Relaxed structures: Fm-3m RbCl(100) on R-3m TlSbTe2(10-14)

2 cells of RbCl(100) on 1 of TlSbTe2(10-14), with [011] along [1-210]; the film is strained by +0.4% and −4.0% in the plane and +0.5% along its normal. The learned potential PET-MAD placed the film on the substrate, for up to three pairs of terminations. DFT then relaxed up to 6 Å on each side of the interface, with the rest of the substrate held and the rest of the film rigid, and the same atoms of each slab alone.

The interface (12 Cl, 12 Rb, 7 Sb, 14 Te and 7 Tl atoms), relaxed in r2SCAN+rVV10:
52
Lattice="4.4486 0 0 0 9.302 0 0 0 53.76" pbc="T T F"
Te 2.215 8.529 7.229
Tl 4.444 5.963 7.259
Sb 4.447 1.208 7.511
Te 2.215 3.542 7.476
Te 4.442 1.358 10.363
Sb 2.216 3.582 10.393
Tl 2.221 8.142 10.514
Te 4.444 5.654 10.588
Te 2.224 3.304 13.62
Tl 0 0.792 13.744
Sb 0 5.443 13.744
Te 2.224 7.583 13.867
Te 0 5.431 16.832
Tl 2.224 2.92 16.955
Sb 2.224 7.571 16.955
Te 0 0.408 17.079
Te 2.224 7.558 20.044
Sb 0 0.396 20.167
Tl 0 5.047 20.167
Te 2.224 2.536 20.29
Te 0.009 0.202 23.272
Sb 2.232 2.272 23.444
Tl 2.234 7.006 23.386
Te 0.011 4.471 23.551
Te 2.234 2.336 26.405
Sb 0.02 4.547 26.418
Te 2.235 6.622 26.578
Tl 0.017 9.1 26.773
Cl 0.038 9.233 30.019
Rb 2.264 2.272 30.077
Cl 0.038 4.566 30.056
Rb 2.262 6.88 30.157
Cl 2.258 2.253 33.358
Rb 0.033 4.578 33.359
Cl 2.258 6.911 33.397
Rb 0.034 9.236 33.355
Rb 2.272 2.253 36.653
Cl 0.048 4.578 36.653
Rb 2.272 6.904 36.653
Cl 0.048 9.229 36.653
Cl 2.272 2.253 39.948
Rb 0.048 4.578 39.948
Cl 2.272 6.904 39.948
Rb 0.048 9.229 39.948
Rb 2.279 2.26 43.243
Rb 2.279 6.911 43.243
Cl 0.053 4.586 43.254
Cl 0.053 9.237 43.254
Cl 2.268 2.258 46.514
Rb 0.045 4.583 46.514
Cl 2.268 6.909 46.514
Rb 0.045 9.234 46.514

The strained slab of Fm-3m RbCl(100) alone (12 Cl and 12 Rb atoms), relaxed in r2SCAN+rVV10:
24
Lattice="4.4486 0 0 0 9.302 0 0 0 30.24" pbc="T T F"
Rb 2.277 2.252 6.899
Cl 0.048 4.578 6.917
Rb 2.273 6.897 6.929
Cl 0.049 9.228 6.92
Cl 2.268 2.259 10.168
Rb 0.044 4.582 10.182
Cl 2.268 6.909 10.182
Rb 0.043 9.236 10.182
Rb 2.276 2.253 13.479
Cl 0.052 4.579 13.479
Rb 2.276 6.904 13.479
Cl 0.052 9.23 13.479
Cl 2.276 2.253 16.774
Rb 0.052 4.579 16.774
Cl 2.276 6.904 16.774
Rb 0.052 9.23 16.774
Rb 2.284 2.261 20.07
Cl 0.057 4.587 20.081
Rb 2.284 6.912 20.07
Cl 0.057 9.238 20.081
Cl 2.272 2.259 23.341
Rb 0.049 4.583 23.341
Cl 2.272 6.91 23.341
Rb 0.049 9.234 23.341
